Relaxed crystal structures

Na2C2 (Immm), relaxed in r2SCAN:
{"group": "Immm", "cell": {"a": 4.176, "b": 5.428, "c": 6.387}, "sites": [["Na", "4i", 0, 0, 0.246], ["C", "4g", 0, 0.3843, 0]]}

Na2C2 (P42/mnm), relaxed in r2SCAN:
{"group": "P4_2/mnm", "cell": {"a": 4.789, "c": 6.495}, "sites": [["Na", "4d", 0, 0.5, 0.25], ["C", "4f", 0.0926, 0.0926, 0]]}

Na2C2 (Cmce), relaxed in r2SCAN:
{"group": "Cmce", "cell": {"a": 6.338, "b": 6.81, "c": 6.613}, "sites": [["Na", "8e", 0.25, 0.3113, 0.25], ["C", "8f", 0, 0.0724, 0.0589]]}

Na2C2 (P63/mmc), relaxed in r2SCAN:
{"group": "P6_3/mmc", "cell": {"a": 4.257, "c": 8.336}, "sites": [["Na", "2a", 0, 0, 0], ["Na", "2c", "1/3", "2/3", 0.25], ["C", "4f", "1/3", "2/3", 0.6744]]}

Na2MgC4 (P-4m2), relaxed in r2SCAN:
{"group": "P-4m2", "cell": {"a": 4.869, "c": 6.145}, "sites": [["Mg", "1a", 0, 0, 0], ["Na", "1b", 0.5, 0.5, 0], ["Na", "1d", 0, 0, 0.5], ["C", "4j", 0.3721, 0, 0.1933]]}

Na2C2 (C2/m), relaxed in r2SCAN:
{"group": "C2/m", "cell": {"a": 6.635, "b": 6.707, "c": 6.574, "beta": 97.64}, "sites": [["Na", "8j", 0.2179, 0.2525, 0.2506], ["C", "4i", 0.0753, 0, -0.0489], ["C", "4h", 0, 0.4066, 0.5]]}

Na2C2 (P21/c), relaxed in r2SCAN:
{"group": "P2_1/n", "cell": {"a": 4.688, "b": 4.624, "c": 6.751, "beta": 100.95}, "sites": [["Na", "4e", -0.005, 0.4363, 0.2506], ["C", "4e", 0.0658, 0.0733, -0.0556]]}

Na2C2 (I4/mmm), relaxed in r2SCAN:
{"group": "I4/mmm", "cell": {"a": 4.595, "c": 7.212}, "sites": [["Na", "4d", 0, 0.5, 0.25], ["C", "4e", 0, 0, 0.087]]}

Na2CaC4 (P-4m2), relaxed in r2SCAN:
{"group": "P-4m2", "cell": {"a": 5.117, "c": 6.513}, "sites": [["Ca", "1a", 0, 0, 0], ["Na", "1b", 0.5, 0.5, 0], ["Na", "1d", 0, 0, 0.5], ["C", "4j", 0.3778, 0, 0.2223]]}

Na2MgC4 (I-4m2), relaxed in r2SCAN:
{"group": "I-4m2", "cell": {"a": 4.866, "c": 11.304}, "sites": [["Mg", "2a", 0, 0, 0], ["Na", "4e", 0, 0, 0.3146], ["C", "8i", 0.3719, 0, 0.1036]]}
